Relaxed structures from a DFT study of Se on W's site in free-standing monolayer 2H-WSe2

They can include metastable forms and reference structures, such as a clean host or a free molecule. Learned potentials proposed many of the starting structures, and made any amorphous part.

A slab (Se163W80, charge -1, net moment 1 μB), relaxed in r2SCAN+rVV10:
243
Lattice="29.6926 0 0 -14.8463 25.7145 0 0 0 19" pbc="T T F"
Se 6.607 1.903 7.839
Se 9.905 1.904 7.835
Se 13.2 1.904 7.835
Se 16.493 1.904 7.835
Se 19.788 1.904 7.835
Se 23.087 1.902 7.839
Se -1.658 4.818 7.831
Se 1.657 4.817 7.832
Se 4.951 4.772 7.838
Se 8.25 4.762 7.837
Se 11.549 4.761 7.835
Se 14.846 4.761 7.835
Se 18.144 4.761 7.835
Se 21.442 4.762 7.837
Se 24.742 4.771 7.837
Se -3.303 7.648 7.832
Se 3.303 7.647 7.832
Se 6.6 7.624 7.836
Se 9.898 7.619 7.836
Se 13.197 7.618 7.835
Se 16.496 7.618 7.835
Se 19.794 7.619 7.836
Se 23.093 7.624 7.836
Se 0 7.653 7.833
Se -4.95 10.487 7.834
Se -1.65 10.495 7.833
Se 1.65 10.495 7.833
Se 4.95 10.487 7.834
Se 8.248 10.477 7.835
Se 11.547 10.474 7.835
Se 14.846 10.473 7.835
Se 18.145 10.474 7.835
Se 21.444 10.477 7.835
Se -6.596 13.333 7.834
Se -3.298 13.34 7.834
Se 0 13.343 7.833
Se 3.298 13.34 7.834
Se 6.596 13.333 7.834
Se 9.896 13.33 7.835
Se 13.196 13.329 7.835
Se 16.496 13.329 7.835
Se 19.796 13.33 7.835
Se -8.24 16.181 7.834
Se -4.942 16.187 7.834
Se -1.647 16.192 7.834
Se 1.647 16.192 7.834
Se 4.942 16.187 7.834
Se 8.24 16.181 7.834
Se 11.544 16.183 7.835
Se 14.846 16.185 7.836
Se 18.148 16.183 7.835
Se -9.876 19.026 7.834
Se -6.581 19.036 7.833
Se -3.291 19.043 7.834
Se 0 19.045 7.833
Se 3.291 19.043 7.834
Se 6.581 19.036 7.833
Se 9.876 19.025 7.834
Se 13.193 19.04 7.837
Se 16.499 19.04 7.837
Se -11.495 21.859 7.825
Se -8.213 21.885 7.835
Se -4.929 21.897 7.834
Se -1.643 21.9 7.833
Se 1.643 21.9 7.833
Se 4.929 21.894 7.832
Se 8.213 21.884 7.835
Se 11.494 21.858 7.825
Se 14.846 21.909 7.848
Se -13.008 24.715 7.783
Se -9.817 24.732 7.815
Se 9.817 24.732 7.815
Se 13.007 24.714 7.782
Se -6.563 24.754 7.833
Se -3.284 24.758 7.833
Se 0 24.759 7.834
Se 3.284 24.758 7.833
Se 6.563 24.754 7.833
Se 3.287 1.919 7.856
Se 26.407 1.919 7.856
Se 0 1.991 7.854
W 13.203 -0.002 9.5
W 16.489 -0.002 9.5
W -1.639 2.929 9.5
W 1.641 2.927 9.5
W 4.955 2.864 9.5
W 8.257 2.856 9.5
W 11.552 2.856 9.5
W 14.846 2.857 9.5
W 18.14 2.856 9.5
W 21.436 2.856 9.5
W 24.739 2.864 9.5
W 6.603 5.72 9.5
W 9.901 5.714 9.5
W 13.198 5.714 9.5
W 16.495 5.714 9.5
W 19.792 5.714 9.5
W 23.09 5.72 9.5
W -3.308 5.756 9.5
W 0 5.76 9.5
W 3.308 5.756 9.5
W -4.953 8.589 9.5
W -1.653 8.599 9.5
W 1.653 8.599 9.5
W 4.953 8.589 9.5
W 8.25 8.574 9.5
W 11.548 8.57 9.5
W 14.846 8.569 9.5
W 18.145 8.57 9.5
W 21.443 8.574 9.5
W -6.6 11.433 9.5
W -3.301 11.441 9.5
W 0 11.445 9.5
W 3.301 11.441 9.5
W 6.6 11.433 9.5
W 9.898 11.427 9.5
W 13.197 11.425 9.5
W 16.496 11.425 9.5
W 19.795 11.427 9.5
W -8.245 14.281 9.5
W -4.947 14.287 9.5
W -1.649 14.292 9.5
W 1.649 14.292 9.5
W 4.947 14.287 9.5
W 8.245 14.281 9.5
W 11.546 14.28 9.5
W 14.846 14.28 9.5
W 18.146 14.28 9.5
W -9.888 17.127 9.5
W -6.589 17.135 9.5
W -3.294 17.141 9.5
W 0 17.143 9.5
W 3.294 17.141 9.5
W 6.589 17.135 9.5
W 9.888 17.127 9.5
W 13.194 17.135 9.5
W 16.499 17.135 9.5
W -11.523 19.972 9.5
W -8.226 19.981 9.5
W -4.935 19.992 9.5
W -1.645 19.997 9.5
W 1.645 19.997 9.5
W 4.935 19.992 9.5
W 8.226 19.981 9.5
W 11.523 19.971 9.5
W 14.846 19.988 9.5
W -13.1 22.811 9.5
W -9.858 22.831 9.5
W -6.569 22.848 9.5
W 6.569 22.848 9.5
W 9.857 22.831 9.5
W 13.1 22.81 9.5
W -3.286 22.852 9.5
W 0 22.854 9.5
W 3.286 22.852 9.5
Se 14.846 24.938 9.5
W -11.412 25.703 9.5
W -8.205 25.698 9.5
W -4.926 25.712 9.5
W 4.926 25.71 9.5
W 8.206 25.697 9.5
W 11.412 25.701 9.5
Se 3.287 1.919 11.145
Se 26.407 1.919 11.144
Se 0 1.991 11.147
Se 6.607 1.903 11.161
Se 9.905 1.904 11.165
Se 13.2 1.904 11.165
Se 16.493 1.904 11.165
Se 19.788 1.904 11.165
Se 23.087 1.903 11.161
Se -1.658 4.818 11.169
Se 1.657 4.817 11.169
Se 4.951 4.772 11.163
Se 8.25 4.762 11.164
Se 11.549 4.761 11.165
Se 14.846 4.761 11.165
Se 18.144 4.761 11.165
Se 21.442 4.762 11.164
Se 24.742 4.771 11.163
Se -3.303 7.648 11.168
Se 3.303 7.647 11.169
Se 6.6 7.624 11.164
Se 9.898 7.619 11.165
Se 13.197 7.618 11.165
Se 16.496 7.618 11.165
Se 19.794 7.619 11.165
Se 23.093 7.624 11.164
Se 0 7.653 11.167
Se -4.95 10.487 11.166
Se -1.65 10.495 11.167
Se 1.65 10.495 11.167
Se 4.95 10.487 11.166
Se 8.248 10.477 11.165
Se 11.547 10.474 11.165
Se 14.846 10.473 11.165
Se 18.145 10.474 11.165
Se 21.444 10.477 11.165
Se -6.596 13.333 11.166
Se -3.298 13.34 11.167
Se 0 13.343 11.167
Se 3.298 13.34 11.167
Se 6.596 13.333 11.166
Se 9.896 13.33 11.165
Se 13.196 13.329 11.165
Se 16.496 13.329 11.165
Se 19.796 13.33 11.165
Se -8.24 16.181 11.166
Se -4.942 16.187 11.166
Se -1.647 16.192 11.167
Se 1.647 16.192 11.167
Se 4.942 16.187 11.166
Se 8.24 16.181 11.166
Se 11.544 16.183 11.165
Se 14.846 16.185 11.164
Se 18.148 16.183 11.165
Se -9.876 19.026 11.166
Se -6.581 19.036 11.167
Se -3.291 19.043 11.167
Se 0 19.045 11.167
Se 3.291 19.043 11.167
Se 6.581 19.036 11.167
Se 9.876 19.025 11.167
Se 13.193 19.04 11.163
Se 16.499 19.04 11.163
Se -11.495 21.859 11.176
Se -8.213 21.884 11.165
Se -4.929 21.897 11.166
Se -1.643 21.9 11.167
Se 1.643 21.9 11.167
Se 4.929 21.894 11.168
Se 8.213 21.884 11.166
Se 11.495 21.859 11.176
Se 14.846 21.909 11.152
Se -13.008 24.715 11.218
Se -9.817 24.732 11.186
Se 9.817 24.732 11.186
Se 13.008 24.715 11.218
Se -6.563 24.754 11.167
Se -3.284 24.758 11.167
Se 0 24.759 11.167
Se 3.284 24.758 11.167
Se 6.563 24.754 11.167

A slab (Se73W35, charge -2), relaxed in rev-vdW-DF2:
108
Lattice="19.8263 0 0 -9.9132 17.1701 0 0 0 19" pbc="T T F"
Se 3.295 1.92 7.837
Se 6.612 1.903 7.823
Se 9.914 1.906 7.819
Se 13.216 1.903 7.823
Se 16.533 1.92 7.838
Se 0 1.978 7.811
Se -1.65 4.795 7.815
Se 1.65 4.795 7.815
Se 4.956 4.772 7.822
Se 8.261 4.768 7.822
Se 11.567 4.768 7.822
Se 14.871 4.772 7.823
Se -3.301 7.638 7.816
Se 0 7.647 7.815
Se 3.301 7.638 7.816
Se 6.609 7.634 7.821
Se 9.914 7.633 7.822
Se 13.218 7.634 7.821
Se -4.943 10.485 7.817
Se -1.646 10.493 7.816
Se 1.647 10.493 7.816
Se 4.943 10.485 7.817
Se 8.261 10.499 7.822
Se 11.566 10.5 7.823
Se -6.565 13.326 7.808
Se -3.284 13.345 7.819
Se 0 13.348 7.814
Se 3.285 13.345 7.819
Se 6.565 13.326 7.808
Se 9.913 13.385 7.836
Se -8.081 16.19 7.761
Se -4.89 16.19 7.78
Se -1.638 16.211 7.818
Se 1.639 16.211 7.818
Se 4.891 16.191 7.78
Se 8.083 16.19 7.761
W 9.914 -0.002 9.501
W -1.656 2.91 9.5
W 1.658 2.909 9.5
W 4.961 2.863 9.5
W 8.265 2.858 9.5
W 11.563 2.857 9.5
W 14.867 2.863 9.501
W -3.302 5.746 9.5
W 3.302 5.746 9.5
W 6.611 5.728 9.5
W 9.914 5.723 9.5
W 13.216 5.728 9.5
W 0 5.751 9.5
W -4.953 8.586 9.5
W -1.651 8.595 9.5
W 1.652 8.595 9.5
W 4.953 8.586 9.5
W 8.261 8.59 9.5
W 11.566 8.59 9.5
W -6.589 11.435 9.5
W -3.292 11.441 9.5
W 0 11.447 9.5
W 3.292 11.441 9.5
W 6.589 11.434 9.5
W 9.913 11.455 9.5
W -8.167 14.284 9.5
W -4.928 14.303 9.501
W -1.637 14.303 9.501
W 1.638 14.303 9.501
W 4.928 14.303 9.5
W 8.167 14.283 9.5
Se 9.914 16.472 9.5
W -3.287 17.146 9.501
W 3.288 17.146 9.501
W -6.459 17.16 9.5
W 6.461 17.159 9.5
Se 3.295 1.92 11.163
Se 6.612 1.903 11.178
Se 9.914 1.907 11.182
Se 13.216 1.903 11.178
Se 16.533 1.92 11.163
Se 0.001 1.977 11.189
Se -1.65 4.795 11.186
Se 1.651 4.795 11.186
Se 4.956 4.772 11.178
Se 8.261 4.768 11.178
Se 11.567 4.768 11.178
Se 14.871 4.772 11.178
Se -3.301 7.638 11.184
Se 0 7.647 11.185
Se 3.301 7.638 11.184
Se 6.609 7.634 11.18
Se 9.914 7.633 11.179
Se 13.218 7.634 11.18
Se -4.943 10.485 11.183
Se -1.646 10.493 11.185
Se 1.647 10.493 11.185
Se 4.944 10.485 11.183
Se 8.261 10.499 11.178
Se 11.566 10.5 11.178
Se -6.565 13.326 11.193
Se -3.284 13.345 11.182
Se 0 13.348 11.187
Se 3.285 13.345 11.182
Se 6.566 13.326 11.193
Se 9.913 13.385 11.164
Se -8.082 16.19 11.239
Se -4.89 16.191 11.221
Se -1.638 16.211 11.183
Se 1.639 16.211 11.183
Se 4.891 16.191 11.221
Se 8.084 16.19 11.238

A slab (Se163W80, charge -2), relaxed in r2SCAN+rVV10:
243
Lattice="29.6926 0 0 -14.8463 25.7145 0 0 0 19" pbc="T T F"
Se 6.606 1.899 7.839
Se 9.904 1.901 7.836
Se 13.199 1.903 7.836
Se 16.493 1.903 7.836
Se 19.789 1.902 7.836
Se 23.088 1.898 7.839
Se 0 1.989 7.828
Se -1.651 4.8 7.833
Se 1.651 4.8 7.833
Se 4.949 4.768 7.839
Se 8.248 4.76 7.838
Se 11.548 4.761 7.836
Se 14.846 4.761 7.836
Se 18.145 4.761 7.836
Se 21.445 4.76 7.838
Se 24.745 4.768 7.84
Se -3.3 7.641 7.833
Se 0 7.648 7.833
Se 3.3 7.641 7.833
Se 6.597 7.624 7.837
Se 9.897 7.619 7.837
Se 13.197 7.619 7.836
Se 16.496 7.619 7.836
Se 19.796 7.619 7.837
Se 23.095 7.624 7.837
Se -4.948 10.486 7.835
Se -1.649 10.493 7.834
Se 1.649 10.493 7.834
Se 4.948 10.486 7.835
Se 8.247 10.478 7.836
Se 11.547 10.476 7.836
Se 14.846 10.476 7.837
Se 18.146 10.476 7.836
Se 21.446 10.478 7.836
Se -6.596 13.335 7.835
Se -3.297 13.34 7.834
Se 0 13.343 7.834
Se 3.297 13.34 7.834
Se 6.596 13.335 7.835
Se 9.896 13.333 7.836
Se 13.196 13.334 7.836
Se 16.496 13.334 7.836
Se 19.796 13.333 7.836
Se -8.24 16.185 7.835
Se -4.942 16.189 7.834
Se -1.647 16.192 7.834
Se 1.647 16.192 7.834
Se 4.942 16.189 7.834
Se 8.24 16.185 7.835
Se 11.545 16.19 7.836
Se 14.847 16.192 7.837
Se 18.148 16.19 7.836
Se -9.877 19.033 7.834
Se -6.581 19.038 7.834
Se -3.29 19.043 7.834
Se 0 19.045 7.834
Se 3.29 19.043 7.834
Se 6.582 19.038 7.834
Se 9.877 19.033 7.834
Se 13.193 19.051 7.839
Se 16.499 19.052 7.839
Se -11.498 21.872 7.827
Se -8.215 21.889 7.836
Se -4.929 21.895 7.832
Se -1.643 21.899 7.834
Se 1.643 21.899 7.834
Se 4.929 21.897 7.834
Se 8.215 21.889 7.836
Se 11.498 21.872 7.827
Se 14.846 21.927 7.85
Se -13.016 24.734 7.781
Se -9.82 24.732 7.8
Se 9.821 24.732 7.8
Se 13.018 24.734 7.781
Se -6.566 24.754 7.835
Se -3.285 24.756 7.833
Se 0 24.758 7.834
Se 3.285 24.756 7.833
Se 6.567 24.754 7.835
Se 3.29 1.919 7.855
Se 26.405 1.919 7.856
W -1.653 2.913 9.5
W 1.655 2.912 9.5
W 4.955 2.86 9.5
W 8.257 2.853 9.5
W 11.552 2.855 9.5
W 14.846 2.855 9.5
W 18.14 2.855 9.5
W 21.437 2.853 9.5
W 24.739 2.859 9.501
W -3.3 5.749 9.5
W 3.301 5.749 9.5
W 6.603 5.72 9.5
W 9.899 5.713 9.5
W 13.198 5.714 9.5
W 16.495 5.714 9.5
W 19.793 5.713 9.5
W 23.091 5.72 9.5
W 0 5.754 9.5
W -4.951 8.587 9.5
W -1.651 8.597 9.5
W 1.652 8.597 9.5
W 4.951 8.587 9.5
W 8.248 8.575 9.5
W 11.547 8.572 9.5
W 14.846 8.571 9.5
W 18.145 8.572 9.5
W 21.444 8.575 9.5
W -6.598 11.434 9.5
W -3.299 11.442 9.5
W 0 11.444 9.5
W 3.299 11.442 9.5
W 6.598 11.434 9.5
W 9.897 11.43 9.5
W 13.196 11.429 9.5
W 16.496 11.429 9.5
W 19.796 11.43 9.5
W -8.244 14.284 9.5
W -4.946 14.288 9.5
W -1.649 14.292 9.5
W 1.649 14.292 9.5
W 4.946 14.288 9.5
W 8.244 14.284 9.5
W 11.546 14.286 9.5
W 14.846 14.286 9.5
W 18.147 14.286 9.5
W -9.888 17.133 9.5
W -6.589 17.137 9.5
W -3.294 17.141 9.5
W 0 17.143 9.5
W 3.294 17.141 9.5
W 6.589 17.137 9.5
W 9.888 17.133 9.5
W 13.195 17.143 9.5
W 16.498 17.143 9.5
W -11.521 19.981 9.5
W -8.225 19.984 9.5
W -4.934 19.993 9.5
W -1.644 19.996 9.5
W 1.644 19.996 9.5
W 4.934 19.993 9.5
W 8.226 19.984 9.5
W 11.521 19.98 9.5
W 14.846 20.002 9.5
W -13.101 22.83 9.5
W -9.857 22.844 9.501
W -6.567 22.847 9.5
W 6.567 22.847 9.5
W 9.858 22.844 9.5
W 13.102 22.829 9.5
W -3.285 22.851 9.5
W 0 22.853 9.5
W 3.285 22.851 9.5
Se 14.847 24.982 9.5
W -11.393 25.703 9.5
W -8.217 25.688 9.501
W -4.925 25.708 9.5
W -1.643 25.711 9.5
W 1.643 25.711 9.5
W 4.925 25.709 9.5
W 8.218 25.688 9.501
W 11.394 25.702 9.5
Se 3.29 1.919 11.145
Se 26.405 1.919 11.145
Se 6.606 1.899 11.162
Se 9.904 1.901 11.164
Se 13.199 1.903 11.165
Se 16.493 1.903 11.165
Se 19.789 1.902 11.164
Se 23.088 1.898 11.162
Se 0.001 1.988 11.172
Se -1.651 4.8 11.168
Se 1.651 4.8 11.167
Se 4.949 4.768 11.161
Se 8.248 4.76 11.163
Se 11.548 4.761 11.164
Se 14.846 4.761 11.164
Se 18.145 4.761 11.164
Se 21.445 4.76 11.163
Se 24.745 4.768 11.161
Se -3.3 7.641 11.168
Se 0 7.648 11.167
Se 3.3 7.641 11.168
Se 6.597 7.624 11.164
Se 9.897 7.619 11.164
Se 13.197 7.619 11.164
Se 16.496 7.619 11.164
Se 19.796 7.619 11.164
Se 23.095 7.624 11.164
Se -4.948 10.486 11.166
Se -1.649 10.493 11.167
Se 1.649 10.493 11.167
Se 4.948 10.486 11.166
Se 8.247 10.478 11.165
Se 11.547 10.476 11.164
Se 14.846 10.476 11.164
Se 18.146 10.476 11.164
Se 21.446 10.478 11.165
Se -6.596 13.335 11.166
Se -3.297 13.34 11.166
Se 0 13.343 11.166
Se 3.297 13.34 11.166
Se 6.596 13.335 11.166
Se 9.896 13.333 11.164
Se 13.196 13.334 11.164
Se 16.496 13.334 11.164
Se 19.796 13.333 11.164
Se -8.24 16.185 11.166
Se -4.942 16.189 11.166
Se -1.647 16.192 11.167
Se 1.647 16.192 11.167
Se 4.942 16.189 11.166
Se 8.24 16.185 11.166
Se 11.545 16.19 11.164
Se 14.847 16.192 11.164
Se 18.148 16.19 11.164
Se -9.877 19.033 11.167
Se -6.581 19.038 11.167
Se -3.29 19.043 11.167
Se 0 19.045 11.167
Se 3.29 19.043 11.167
Se 6.582 19.038 11.167
Se 9.877 19.033 11.167
Se 13.194 19.051 11.162
Se 16.499 19.051 11.162
Se -11.498 21.872 11.174
Se -8.215 21.889 11.165
Se -4.929 21.894 11.169
Se -1.643 21.899 11.167
Se 1.643 21.899 11.167
Se 4.929 21.897 11.167
Se 8.215 21.889 11.165
Se 11.498 21.872 11.174
Se 14.846 21.927 11.15
Se -13.017 24.735 11.219
Se -9.82 24.732 11.201
Se 9.822 24.732 11.201
Se 13.019 24.735 11.218
Se -6.567 24.754 11.166
Se -3.285 24.756 11.168
Se 0 24.758 11.166
Se 3.285 24.756 11.168
Se 6.567 24.754 11.166
